Relaxed point defects in BaTe2Ca (P-3m1)

Each is one defect in a periodic cell, named by the atoms that it adds and removes. Nearby atoms may have rearranged, and its site needn't be the most stable one. Unless it was free, the lattice is the bulk crystal's, which may come from another functional.

One Te vacancy (Ba21Ca21Te41, charge +2), relaxed in r2SCAN+rVV10:
83
Lattice="9.4316 8.168 0 -2.3579 12.252 0 0 0 23.2616" pbc="T T T"
Te -0.004 2.691 2.122
Te 2.352 6.81 2.137
Te 7.075 6.797 2.133
Te 0.031 10.904 2.121
Te 4.721 10.894 2.135
Te 2.334 14.991 2.122
Te 7.074 14.974 2.136
Ba 0.008 5.396 4.191
Ba 4.699 5.451 4.233
Ba 2.374 9.542 4.232
Ba 7.079 9.506 4.231
Ba 0 13.613 4.236
Ba 4.671 13.632 4.192
Ba 7.116 17.729 4.19
Te 0.009 8.067 6.339
Te 6.984 12.293 6.34
Te 4.803 16.393 6.34
Te 4.718 8.167 6.402
Te 2.36 4.009 6.499
Te -2.291 12.29 6.5
Te 2.294 12.289 6.5
Ca -0.225 2.853 7.982
Ca 0.001 10.626 7.982
Ca 2.588 15.108 7.982
Ca 2.381 6.788 8.106
Ca 7.081 6.835 8.105
Ca 4.689 10.88 8.108
Ca 7.076 14.975 8.11
Te 0.019 5.426 9.874
Te 4.709 5.423 9.884
Te 2.343 9.544 9.886
Te 7.094 9.528 9.882
Te 4.699 13.608 9.876
Te 7.08 17.722 9.874
Ca -0.021 8.187 11.647
Ca 4.716 8.167 11.642
Ca 7.1 12.256 11.646
Ca 4.709 16.308 11.648
Ca 2.359 4.351 11.781
Ca 9.196 8.031 11.784
Ca 2.59 12.116 11.782
Te 0.066 2.684 13.273
Te -0.002 10.964 13.274
Te 2.292 14.932 13.273
Te 6.987 6.747 13.439
Te 2.349 6.906 13.437
Te 4.807 10.847 13.437
Te 7.074 14.973 13.369
Ca -0.002 13.61 15.14
Ca -0.021 5.447 15.171
Ca 4.679 5.42 15.208
Ca 7.107 9.51 15.208
Ca 2.355 9.568 15.208
Ca 4.727 13.626 15.17
Ca 7.077 17.678 15.17
Te 2.332 4.072 16.849
Te -0.002 8.181 16.849
Te 2.36 12.273 16.847
Te 4.703 16.326 16.848
Te 4.714 8.165 16.867
Te -2.342 12.236 16.85
Te 7.084 12.244 16.85
Ba -0.002 2.71 19.017
Ba 2.352 6.803 19.013
Ba 7.076 6.799 19.012
Ba 0.01 10.896 19.016
Ba 4.716 10.894 19.012
Ba 2.349 14.976 19.016
Ba 7.072 14.972 19.006
Te -0.007 5.445 21.122
Te 4.714 5.443 21.129
Te 2.359 9.53 21.128
Te 7.074 9.524 21.128
Te -0.001 13.614 21.131
Te 4.719 13.617 21.123
Te 7.077 17.689 21.12
Ba 2.345 4.087 23.239
Ba 0.002 8.17 23.244
Ba 4.715 8.166 23.247
Ba -2.353 12.237 23.238
Ba 7.074 12.25 23.242
Ba 2.367 12.26 23.236
Ba 4.715 16.334 23.242

One Ba vacancy (Ba20Ca21Te42, charge -2), relaxed in r2SCAN+rVV10:
83
Lattice="9.4316 8.168 0 -2.3579 12.252 0 0 0 23.2616" pbc="T T T"
Ba -0.007 8.156 0.029
Ba 4.715 8.167 0.028
Ba 7.065 12.264 0.028
Ba 4.734 16.336 0.025
Ba 2.359 4.06 0.057
Ba -2.336 12.265 0.055
Ba 2.337 12.264 0.055
Te -0.016 2.731 2.067
Te 2.364 6.822 2.138
Te 7.059 6.803 2.137
Te 0.002 10.879 2.069
Te 4.727 10.876 2.14
Te 2.376 14.986 2.065
Te 7.075 14.975 2.173
Ba 0.051 5.35 4.254
Ba 4.665 5.353 4.26
Ba 7.185 9.528 4.261
Ba 2.303 9.62 4.26
Ba 4.609 13.619 4.254
Ba 7.135 17.787 4.253
Te 2.362 4.097 6.439
Te -0.003 8.149 6.386
Te 4.718 8.169 6.351
Te 9.42 8.159 6.44
Te 2.372 12.242 6.439
Te 7.063 12.266 6.385
Te 4.736 16.34 6.384
Ca 0.038 2.702 8.046
Ca 0.002 10.927 8.047
Ca 2.327 14.953 8.047
Ca 2.372 6.788 8.077
Ca 7.085 6.823 8.076
Ca 4.697 10.891 8.076
Ca 7.074 14.975 8.094
Te -0.012 5.444 9.894
Te 4.732 5.445 9.897
Te 2.352 9.516 9.897
Te 7.068 9.538 9.893
Te 0.001 13.613 9.906
Te 4.723 13.622 9.896
Te 7.08 17.686 9.895
Ca 2.355 4.089 11.602
Ca -0.001 8.164 11.607
Ca 4.717 8.166 11.606
Ca 2.363 12.251 11.603
Ca 7.072 12.252 11.607
Ca 4.722 16.335 11.608
Ca 7.071 20.415 11.602
Te -0.001 2.72 13.39
Te 2.357 6.803 13.392
Te 7.076 6.807 13.392
Te 0.001 10.89 13.391
Te 4.714 10.892 13.392
Te 2.357 14.976 13.39
Te 7.074 14.972 13.399
Ca -0.001 5.441 15.133
Ca 4.715 5.447 15.132
Ca 2.357 9.528 15.131
Ca 7.073 9.528 15.133
Ca -0.001 13.613 15.13
Ca 4.715 13.614 15.134
Ca 7.074 17.696 15.133
Te 2.353 4.083 16.863
Te 0.003 8.168 16.865
Te 4.714 8.167 16.863
Te -2.356 12.248 16.865
Te 7.073 12.247 16.866
Te 2.358 12.253 16.862
Te 4.713 16.337 16.865
Ba -0.004 2.712 19.013
Ba 2.359 6.806 19.017
Ba 7.073 6.806 19.015
Ba 0.012 10.893 19.013
Ba 4.713 10.888 19.015
Ba 2.352 14.981 19.011
Ba 7.074 14.974 19.012
Te 0.004 5.433 21.105
Te 4.715 5.449 21.121
Te 2.363 9.528 21.123
Te 7.07 9.525 21.12
Te 0 13.615 21.107
Te 4.704 13.616 21.103
Te 7.084 17.709 21.103

One Ca vacancy (Ba21Ca20Te42, charge -2), relaxed in r2SCAN+rVV10:
83
Lattice="9.4316 8.168 0 -2.3579 12.252 0 0 0 23.2616" pbc="T T T"
Ba -2.358 12.25 -0.002
Ba 2.357 12.25 -0.001
Ba 7.072 12.252 -0.001
Ba 4.714 16.334 -0.001
Te -0.002 2.721 2.128
Te 2.358 6.805 2.122
Te 7.075 6.805 2.128
Te -0.001 10.892 2.129
Te 4.719 10.888 2.13
Te 2.355 14.972 2.129
Te 7.073 14.975 2.13
Ba 0 5.45 4.284
Ba 4.712 5.442 4.284
Ba 2.361 9.526 4.284
Ba 7.073 9.522 4.291
Ba -0.004 13.615 4.291
Ba 4.715 13.614 4.292
Ba 7.078 17.698 4.29
Te 0 0 6.387
Te 2.343 4.089 6.372
Te 0.013 8.176 6.374
Te 4.718 8.152 6.373
Te 2.347 12.24 6.371
Te 7.089 12.247 6.37
Te 4.712 16.352 6.371
Ca 2.357 6.804 8.139
Ca 4.706 10.897 8.143
Ca 2.369 14.977 8.141
Ca 7.07 14.964 8.142
Ca 0.003 2.661 8.234
Ca 7.125 6.844 8.234
Ca -0.06 10.917 8.234
Te 6.982 9.585 9.843
Te 0.093 13.665 9.84
Te 7.067 17.591 9.842
Te 0.01 5.44 9.865
Te 4.714 5.457 9.865
Te 2.344 9.517 9.863
Te 4.715 13.613 9.878
Ca 2.337 4.043 11.631
Ca -0.028 8.203 11.631
Ca 4.759 8.169 11.631
Ca 2.311 12.247 11.627
Ca 7.095 12.217 11.628
Ca 4.731 16.374 11.627
Te 0.001 2.828 13.417
Te 2.355 6.805 13.379
Te 6.977 6.753 13.419
Te 0.087 10.833 13.417
Te 4.724 10.897 13.392
Te 2.356 14.961 13.394
Te 7.058 14.976 13.395
Ca 7.126 9.502 15.025
Ca -0.057 13.576 15.024
Ca 7.065 17.757 15.023
Ca 4.7 5.44 15.116
Ca 0 5.455 15.116
Ca 2.363 9.519 15.115
Ca 4.711 13.611 15.119
Te 2.357 4.067 16.888
Te -0.019 8.171 16.889
Te 4.723 8.176 16.888
Te 9.428 8.165 16.868
Te 7.056 12.24 16.885
Te 2.351 12.263 16.885
Te 4.725 16.327 16.885
Ba -0.008 2.718 18.966
Ba 2.357 6.805 18.965
Ba 7.075 6.801 18.966
Ba -0.001 10.895 18.967
Ba 4.708 10.891 18.973
Ba 2.359 14.974 18.973
Ba 7.07 14.967 18.972
Te 0 5.442 21.129
Te 4.717 5.446 21.129
Te 2.354 9.528 21.129
Te 7.073 9.527 21.131
Te -0.003 13.613 21.13
Te 4.714 13.612 21.135
Te 7.074 17.697 21.129
Ba 2.359 4.083 23.258
Ba -0.002 8.167 23.259
Ba 4.714 8.166 23.258

One Ca vacancy (Ba21Ca20Te42, charge -1, atomic moments summing to 0.6 μB), relaxed in r2SCAN+rVV10:
83
Lattice="9.4316 8.168 0 -2.3579 12.252 0 0 0 23.2616" pbc="T T T"
Ba -0.001 -0.002 -0.002
Ba 2.357 4.083 -0.002
Ba -0.001 8.167 -0.002
Ba 4.713 8.166 -0.002
Ba 7.072 12.251 -0.002
Ba 4.714 16.335 -0.002
Te -0.004 2.723 2.13
Te 2.356 6.806 2.131
Te 7.073 6.804 2.13
Te 0 10.892 2.13
Te 4.716 10.89 2.133
Te 2.355 14.972 2.132
Te 7.071 14.974 2.131
Ba -0.002 5.448 4.284
Ba 4.713 5.444 4.283
Ba 2.357 9.528 4.283
Ba 7.073 9.521 4.285
Ba -0.008 13.616 4.284
Ba 4.714 13.614 4.287
Ba 7.079 17.701 4.284
Te 0 0 6.407
Te 2.348 4.085 6.401
Te 0.005 8.175 6.403
Te 4.718 8.16 6.402
Te 2.345 12.247 6.395
Te 7.082 12.243 6.395
Te 4.716 16.35 6.394
Ca 2.358 6.805 8.14
Ca 4.701 10.899 8.148
Ca 2.374 14.979 8.146
Ca 7.07 14.958 8.147
Ca 0.004 2.661 8.23
Ca 7.124 6.838 8.229
Ca -0.053 10.915 8.229
Te 0.012 5.437 9.875
Te 4.714 5.457 9.875
Te 2.342 9.519 9.877
Te 6.989 9.579 9.862
Te 4.715 13.612 9.891
Te 0.086 13.659 9.863
Te 7.07 17.6 9.863
Ca 2.344 4.055 11.631
Ca -0.021 8.19 11.629
Ca 4.743 8.17 11.63
Ca 2.326 12.246 11.628
Ca 7.09 12.227 11.628
Ca 4.725 16.363 11.627
Te -0.001 2.817 13.393
Te 2.355 6.806 13.366
Te 6.983 6.759 13.396
Te 0.08 10.838 13.395
Te 4.726 10.899 13.382
Te 2.355 14.958 13.382
Te 7.058 14.981 13.382
Ca 7.122 9.503 15.03
Ca -0.056 13.579 15.03
Ca 7.065 17.757 15.027
Ca 4.696 5.436 15.11
Ca 0 5.459 15.109
Ca 2.368 9.519 15.11
Ca 4.712 13.612 15.119
Te 2.353 4.068 16.864
Te -0.013 8.174 16.86
Te 4.725 8.169 16.86
Te 9.426 8.165 16.852
Te 7.066 12.242 16.857
Te 2.352 12.257 16.857
Te 4.723 16.334 16.857
Ba -0.008 2.717 18.974
Ba 2.357 6.805 18.972
Ba 7.076 6.801 18.974
Ba -0.001 10.895 18.973
Ba 4.712 10.889 18.975
Ba 2.359 14.972 18.975
Ba 7.072 14.97 18.974
Te -0.001 5.442 21.127
Te 4.716 5.444 21.126
Te 2.354 9.528 21.126
Te 7.072 9.526 21.129
Te -0.003 13.614 21.128
Te 4.715 13.612 21.129
Te 7.074 17.696 21.127
Ba 2.356 12.25 23.259

One interstitial Te atom (Ba21Ca21Te43, charge -2), loosely relaxed in r2SCAN+rVV10:
85
Lattice="9.4316 8.168 0 -2.3579 12.252 0 0 0 23.2616" pbc="T T T"
Ba 0.016 8.122 0.002
Ba 4.718 8.166 0.017
Ba 7.028 12.261 0.009
Ba 4.749 16.373 0.004
Te 0.008 13.633 1.047
Te 7.08 14.976 2.094
Te 2.419 6.817 2.185
Te 7.045 6.857 2.181
Te 4.69 10.845 2.17
Te -0.371 2.948 2.334
Te -0.022 10.46 2.322
Te 2.742 15.186 2.323
Ba 0.002 13.613 4.229
Ba -0.007 5.541 4.29
Ba 4.736 5.48 4.335
Ba 2.375 9.503 4.327
Ba 7.034 9.528 4.334
Ba 4.804 13.575 4.281
Ba 6.99 17.644 4.29
Te 2.346 4.097 6.435
Te 2.38 12.261 6.435
Te 7.073 20.405 6.439
Te -0.023 8.195 6.496
Te 4.714 8.172 6.516
Te 7.106 12.266 6.501
Te 4.707 16.304 6.499
Ca 0.014 2.717 8.126
Ca 2.34 6.805 8.143
Ca 7.086 6.794 8.143
Ca 0.005 10.91 8.126
Ca 4.723 10.913 8.144
Ca 2.342 14.967 8.127
Ca 7.074 14.979 8.158
Te 0.004 5.441 9.923
Te 4.71 5.441 9.909
Te 2.357 9.538 9.91
Te 7.081 9.528 9.907
Te 0 13.614 9.908
Te 4.708 13.616 9.922
Te 7.078 17.707 9.921
Ca -0.001 0.003 11.635
Ca 2.358 4.083 11.634
Ca 0.004 8.175 11.63
Ca 4.717 8.167 11.62
Ca 7.075 12.246 11.63
Ca 2.354 12.252 11.635
Ca 4.712 16.339 11.631
Te 0 2.719 13.379
Te 2.361 6.812 13.369
Te 7.067 6.807 13.37
Te 0.001 10.892 13.382
Te 4.716 10.885 13.37
Te 2.354 14.976 13.379
Te 7.074 14.975 13.368
Ca -0.003 5.438 15.116
Ca 4.71 5.453 15.124
Ca 2.363 9.525 15.124
Ca 7.066 9.523 15.123
Ca -0.001 13.612 15.138
Ca 4.713 13.617 15.116
Ca 7.076 17.695 15.117
Te 2.349 4.098 16.803
Te 0.009 8.146 16.806
Te 4.714 8.166 16.842
Te 9.415 8.153 16.803
Te 2.376 12.246 16.803
Te 7.049 12.249 16.806
Te 4.723 16.357 16.806
Ba 0.011 10.87 18.949
Ba 7.068 14.975 18.944
Ba -0.028 2.718 18.951
Ba 2.35 6.779 18.978
Ba 7.098 6.813 18.981
Ba 4.697 10.906 18.984
Ba 2.368 14.993 18.95
Te -0.004 13.614 20.763
Te -0.058 5.438 21.048
Te 4.76 5.477 21.065
Te 2.359 9.47 21.065
Te 7.026 9.551 21.074
Te 4.735 13.663 21.054
Te 7.107 17.655 21.052
Ba 2.35 4.254 23.203
Ba 9.309 8.085 23.21
Ba 2.489 12.174 23.197

One interstitial Ba atom (Ba22Ca21Te42, charge +2), relaxed in r2SCAN+rVV10:
85
Lattice="9.4316 8.168 0 -2.3579 12.252 0 0 0 23.2616" pbc="T T T"
Te 0.002 2.714 2.08
Te 2.362 6.826 2.079
Te 7.068 6.808 2.057
Te 0.014 10.886 2.084
Te 4.708 10.913 2.083
Te 2.334 14.965 2.086
Te 7.05 14.978 2.078
Ba -0.005 5.453 4.144
Ba 4.717 5.448 4.16
Ba 2.378 9.546 4.193
Ba 7.064 9.525 4.159
Ba -0.008 13.585 4.194
Ba 4.685 13.633 4.191
Ba 7.066 17.708 4.161
Te 2.337 4.062 6.261
Te 4.732 8.141 6.294
Te 0.028 8.172 6.259
Te 9.39 8.171 6.295
Te 7.055 12.282 6.258
Te 4.727 16.373 6.296
Te 2.356 12.258 6.408
Ca -0.106 2.765 7.937
Ca 2.374 6.704 7.934
Ca 4.789 10.842 7.93
Ca -0.085 10.856 7.929
Ca 2.363 15.07 7.933
Ca 7.153 15.05 7.933
Ca 7.071 6.812 8.012
Te -0.004 5.455 9.75
Te 2.37 9.286 9.656
Te -0.224 13.724 9.657
Te 4.92 13.758 9.658
Te 4.727 5.4 9.803
Te 7.02 9.55 9.805
Te 7.109 17.741 9.804
Ba 2.36 12.254 10.978
Ca 2.293 4.087 11.475
Ca 0.032 8.126 11.473
Ca 4.721 8.089 11.503
Ca 9.35 8.21 11.506
Ca 7.098 12.314 11.475
Ca 4.786 16.392 11.506
Te -0.088 2.763 13.294
Te 2.364 6.726 13.294
Te 7.07 6.812 13.334
Te 7.151 15.036 13.292
Te -0.078 10.866 13.366
Te 4.783 10.857 13.362
Te 2.369 15.071 13.358
Ca 2.356 12.268 14.203
Ca -0.001 5.452 15.115
Ca 4.743 5.481 15.143
Ca 7.076 9.494 15.144
Ca 7.028 17.718 15.144
Ca 2.342 9.098 15.237
Ca -0.39 13.846 15.238
Ca 5.108 13.839 15.231
Te 2.353 4.152 16.872
Te -0.061 8.139 16.874
Te 4.743 8.137 16.893
Te 9.379 8.162 16.896
Te 7.127 12.228 16.874
Te 4.727 16.388 16.893
Te 2.349 12.25 17.024
Ba 2.351 15.032 19.048
Ba 0.012 2.739 19.061
Ba 2.337 6.822 19.061
Ba 7.065 6.81 19.075
Ba -0.054 10.865 19.054
Ba 4.76 10.87 19.05
Ba 7.066 14.959 19.061
Te -0.004 5.45 21.129
Te 4.701 5.464 21.129
Te 2.35 9.549 21.103
Te 7.09 9.533 21.131
Te 0.007 13.613 21.104
Te 4.7 13.608 21.105
Te 7.058 17.685 21.131
Ba 2.349 4.089 23.248
Ba -0.004 8.17 23.249
Ba 4.707 8.189 23.243
Ba -2.345 12.248 23.248
Ba 2.351 12.256 23.238
Ba 7.068 12.26 23.247
Ba 4.692 16.328 23.245

One interstitial Ca atom (Ba21Ca22Te42, charge +2), relaxed in r2SCAN+rVV10:
85
Lattice="9.4316 8.168 0 -2.3579 12.252 0 0 0 23.2616" pbc="T T T"
Te -0.064 2.724 2.029
Te 0.03 10.823 2.021
Te 2.399 15.016 2.017
Te 2.352 6.767 2.114
Te 7.109 6.806 2.107
Te 4.688 10.898 2.107
Te 7.079 14.968 2.079
Ba 0.005 13.607 3.797
Ba -0.032 5.413 4.17
Ba 4.757 5.464 4.185
Ba 2.36 9.476 4.195
Ba 7.033 9.532 4.186
Ba 4.709 13.654 4.156
Ba 7.127 17.68 4.164
Te 6.989 12.268 6.345
Te 4.791 16.383 6.346
Te 2.37 4.135 6.362
Te 0.014 8.081 6.359
Te 9.378 8.142 6.363
Te 4.717 8.156 6.384
Te 2.407 12.222 6.36
Ca -0.003 13.611 7.139
Ca 7.077 14.964 8.129
Ca 2.388 6.825 8.158
Ca 7.034 6.808 8.157
Ca 4.723 10.837 8.157
Ca -0.372 2.918 8.272
Ca -0.01 10.473 8.295
Ca 2.737 15.16 8.264
Te 0.001 5.487 9.919
Te 4.727 5.469 9.929
Te 2.393 9.481 9.938
Te 7.025 9.497 9.938
Te 4.775 13.568 9.923
Te 7.016 17.645 9.926
Te -0.002 13.578 10
Ca 2.354 4.107 11.711
Ca -0.015 8.143 11.743
Ca 4.715 8.145 11.739
Ca 2.407 12.211 11.718
Ca 7.078 12.244 11.741
Ca 4.723 16.304 11.741
Ca 7.031 20.37 11.719
Te 0.005 2.698 13.384
Te 2.352 6.785 13.409
Te 7.07 6.775 13.416
Te 0.002 10.875 13.385
Te 4.726 10.868 13.415
Te 2.35 14.948 13.383
Te 7.073 14.951 13.424
Ca 0 5.414 15.174
Ca 4.705 5.414 15.171
Ca 2.354 9.511 15.169
Ca 7.081 9.503 15.174
Ca 0 13.589 15.154
Ca 4.709 13.594 15.176
Ca 7.082 17.678 15.175
Te 2.348 4.055 16.849
Te 0.006 8.147 16.85
Te 4.713 8.144 16.847
Te -2.35 12.227 16.849
Te 2.356 12.236 16.847
Te 7.073 12.224 16.848
Te 4.711 16.319 16.848
Ba 7.074 14.953 18.947
Ba -0.009 2.69 18.965
Ba 2.358 6.781 18.964
Ba 7.077 6.791 18.964
Ba 0.017 10.872 18.961
Ba 4.713 10.872 18.962
Ba 2.352 14.964 18.963
Te -0.016 5.414 21.07
Te 4.721 5.443 21.091
Te 2.367 9.501 21.091
Te 7.059 9.512 21.096
Te -0.002 13.599 21.09
Te 4.713 13.619 21.073
Te 7.102 17.676 21.068
Ba 2.38 12.237 23.148
Ba 2.349 4.095 23.153
Ba 0.016 8.11 23.168
Ba 4.716 8.15 23.224
Ba 7.033 12.252 23.168
Ba 4.751 16.358 23.164
Ba 7.062 20.39 23.153

Te in place of one Ba atom (Ba20Ca21Te43, charge +2), relaxed in r2SCAN+rVV10:
84
Lattice="9.4316 8.168 0 -2.3579 12.252 0 0 0 23.2616" pbc="T T T"
Ba -0.001 8.224 0.021
Ba 7.121 12.241 0.016
Ba 4.67 16.319 0.018
Te 2.335 6.828 2.14
Te 7.058 6.783 2.143
Te 4.748 10.911 2.141
Te 7.073 14.983 2.136
Te 0.002 11.123 2.328
Te 0.212 2.592 2.351
Te 2.13 14.842 2.352
Te -0.004 13.618 4.248
Ba -0.016 5.461 4.273
Ba 4.701 5.467 4.264
Ba 2.376 9.533 4.257
Ba 7.059 9.516 4.266
Ba 4.735 13.627 4.278
Ba 7.068 17.692 4.274
Te 2.35 3.753 6.149
Te -2.098 12.404 6.178
Te 2.103 12.406 6.179
Te 0.025 8.171 6.391
Te 4.709 8.173 6.412
Te 7.057 12.24 6.393
Te 4.709 16.368 6.391
Ca 0.006 2.723 8.133
Ca -0.005 10.912 8.135
Ca 2.348 14.973 8.132
Ca 7.071 14.986 8.122
Ca 6.988 6.755 8.181
Ca 2.34 6.95 8.202
Ca 4.805 10.866 8.18
Te 4.648 5.443 9.837
Te 0.032 5.453 9.817
Te 7.113 9.495 9.842
Te 4.696 13.601 9.823
Te 7.056 17.737 9.821
Te 2.373 9.611 9.852
Te -0.002 13.623 9.867
Ca -0.01 8.191 11.641
Ca 7.083 12.255 11.636
Ca 4.704 16.338 11.637
Ca 2.338 4.081 11.655
Ca 4.719 8.178 11.667
Ca -2.34 12.252 11.658
Ca 2.352 12.289 11.665
Te 7.072 14.982 13.346
Te -0.01 2.728 13.377
Te 2.351 6.823 13.363
Te 7.068 6.806 13.365
Te 0.001 10.893 13.382
Te 4.723 10.9 13.366
Te 2.358 14.993 13.38
Ca -0.003 5.454 15.142
Ca 4.713 5.457 15.146
Ca 2.356 9.535 15.145
Ca 7.069 9.537 15.144
Ca -0.004 13.622 15.15
Ca 4.717 13.621 15.144
Ca 7.069 17.701 15.144
Te 2.357 4.095 16.872
Te -0.006 8.173 16.872
Te 4.712 8.176 16.873
Te 9.423 8.178 16.872
Te 2.354 12.255 16.869
Te 7.072 12.262 16.873
Te 4.716 16.342 16.874
Ba 0.004 2.742 19.003
Ba 2.356 6.815 19
Ba 7.067 6.814 18.999
Ba -0.012 10.9 19.001
Ba 4.711 10.896 18.998
Ba 2.358 14.971 19
Ba 7.074 14.98 19.001
Te 4.712 5.435 21.156
Te 0.003 5.483 21.187
Te 2.342 9.541 21.153
Te 7.083 9.546 21.157
Te -0.007 13.621 21.166
Te 4.738 13.603 21.185
Te 7.044 17.691 21.185
Ba 2.363 12.247 23.25
Ba 2.353 4.102 23.255
Ba 4.712 8.175 23.253
Ba 9.416 8.167 23.257

Te in place of one Ba atom (Ba20Ca21Te43, charge -2), loosely relaxed in r2SCAN+rVV10:
84
Lattice="9.4316 8.168 0 -2.3579 12.252 0 0 0 23.2616" pbc="T T T"
Ba -0.004 8.159 0.009
Ba 4.732 8.163 0.035
Ba 2.353 12.217 0.041
Ba 7.08 20.361 0.011
Ba 2.4 4.066 0.051
Te -0.102 2.732 1.844
Te 2.489 14.942 1.961
Te 2.352 6.855 2.112
Te -0.011 10.879 2.076
Te 4.781 10.857 2.15
Te 7.023 14.997 2.107
Te 7.028 6.79 2.178
Ba 4.523 5.224 4.242
Ba -0.064 5.534 4.239
Ba 2.33 9.629 4.247
Ba 4.615 13.597 4.242
Ba 7.333 9.558 4.286
Ba 7.106 17.778 4.255
Te 1.663 2.805 4.389
Te 4.736 8.14 6.315
Te 0.013 8.198 6.43
Te 7.064 12.277 6.413
Te 4.723 16.307 6.379
Te 2.39 12.228 6.462
Te 7.015 20.293 6.548
Te 2.501 4.12 6.828
Ca 0.007 2.641 8.043
Ca 7.027 6.76 8.104
Ca 2.382 6.947 8.143
Ca 0.013 10.933 8.094
Ca 4.723 10.854 8.074
Ca 7.075 14.979 8.115
Ca 2.483 14.844 8.163
Te -0.005 5.445 9.896
Te 4.723 5.435 9.927
Te 2.369 9.54 9.941
Te 7.068 9.517 9.912
Te 0.011 13.573 9.948
Te 7.075 17.658 9.928
Te 4.771 13.584 9.954
Ca 2.35 4.073 11.597
Ca -0.009 8.146 11.629
Ca 4.731 8.157 11.636
Ca 2.367 12.244 11.649
Ca 7.108 12.23 11.632
Ca 4.733 16.328 11.641
Ca 7.075 20.387 11.615
Te 0.01 2.704 13.397
Te 2.359 6.789 13.396
Te 7.081 6.793 13.411
Te 0.003 10.871 13.409
Te 4.726 10.877 13.409
Te 2.361 14.968 13.397
Te 7.081 14.957 13.424
Ca 0.006 5.43 15.141
Ca 4.712 5.434 15.137
Ca 2.362 9.514 15.137
Ca 7.08 9.517 15.143
Ca 0.005 13.603 15.135
Ca 4.722 13.602 15.142
Ca 7.08 17.685 15.146
Te 2.352 4.074 16.863
Te 0.009 8.16 16.864
Te 4.716 8.155 16.859
Te -2.347 12.242 16.865
Te 2.364 12.248 16.859
Te 7.083 12.23 16.867
Te 4.714 16.327 16.864
Ba 0.004 2.701 19.021
Ba 2.359 6.799 19.006
Ba 7.074 6.806 18.997
Ba 0.026 10.89 19.003
Ba 4.717 10.878 19.004
Ba 2.344 14.977 19.004
Ba 7.082 14.954 18.992
Te 0.013 5.43 21.097
Te 4.713 5.459 21.096
Te 2.371 9.51 21.106
Te 7.068 9.517 21.108
Te 0.008 13.601 21.113
Te 4.69 13.622 21.07
Te 7.096 17.688 21.059
Ba 7.012 12.301 23.218
Ba 4.736 16.379 23.231

Te in place of one Ba atom (Ba20Ca21Te43, charge +1, atomic moments summing to 0.6 μB), relaxed in r2SCAN+rVV10:
84
Lattice="9.4316 8.168 0 -2.3579 12.252 0 0 0 23.2616" pbc="T T T"
Ba 0.012 0.015 0.005
Ba 4.726 8.174 0.002
Ba 0.01 8.253 0.035
Ba 7.138 12.256 0.045
Te 2.336 6.831 2.134
Te 7.083 6.814 2.139
Te 4.768 10.89 2.143
Te 2.388 15.004 2.079
Te 7.098 15.006 2.147
Te 0.236 2.623 2.325
Te 0.028 11.138 2.297
Ba 4.697 5.416 4.23
Te 0.011 13.634 4.243
Ba 4.675 13.632 4.233
Ba -0.023 5.461 4.277
Ba 2.368 9.536 4.255
Ba 7.108 9.504 4.298
Ba 7.079 17.747 4.301
Te 2.307 3.727 6.16
Te 2.049 12.389 6.182
Te 4.677 8.148 6.392
Te 0.009 8.161 6.399
Te 7.021 12.248 6.385
Te 4.689 16.328 6.382
Te 9.378 8.147 6.458
Ca -0.049 2.663 8.131
Ca 7.032 6.769 8.142
Ca -0.085 10.901 8.136
Ca 2.329 14.958 8.114
Ca 7.049 14.973 8.118
Ca 2.335 6.918 8.185
Ca 4.775 10.843 8.162
Te 0.015 5.429 9.82
Te 4.65 5.43 9.835
Te 4.678 13.582 9.831
Te 7.054 9.511 9.901
Te 2.345 9.591 9.85
Te -0.015 13.614 9.881
Te 7.045 17.677 9.888
Ca 2.338 4.076 11.64
Ca -0.018 8.171 11.638
Ca 7.069 12.252 11.639
Ca 4.693 16.325 11.632
Ca 4.699 8.167 11.657
Ca 2.342 12.275 11.654
Ca 7.072 20.409 11.654
Te -0.009 2.726 13.385
Te 2.346 6.814 13.376
Te 7.058 6.802 13.379
Te -0.002 10.891 13.39
Te 4.711 10.898 13.383
Te 2.354 14.987 13.391
Te 7.067 14.972 13.37
Ca -0.001 5.449 15.147
Ca 2.357 9.539 15.147
Ca 7.07 9.54 15.147
Ca 4.719 13.621 15.149
Ca 7.069 17.706 15.144
Ca 4.712 5.457 15.151
Ca -0.002 13.625 15.151
Te 0.001 0.02 16.876
Te 2.365 4.098 16.883
Te 0.001 8.178 16.868
Te 4.718 8.182 16.878
Te 2.367 12.264 16.876
Te 7.08 12.267 16.882
Te 4.724 16.352 16.879
Ba 0.011 2.751 19.014
Ba 2.363 6.825 19.004
Ba 7.086 6.831 19.002
Ba 0.013 10.914 18.992
Ba 4.728 10.904 19.007
Ba 2.38 14.981 19.01
Ba 7.089 14.997 19.005
Te 4.732 5.461 21.125
Te 2.363 9.549 21.143
Te 0.009 13.629 21.142
Te 7.103 17.732 21.139
Te 0.01 5.498 21.182
Te 7.096 9.558 21.163
Te 4.775 13.613 21.163
Ba 2.39 4.11 23.249
Ba 4.751 16.366 23.24
Ba 2.398 12.276 23.253
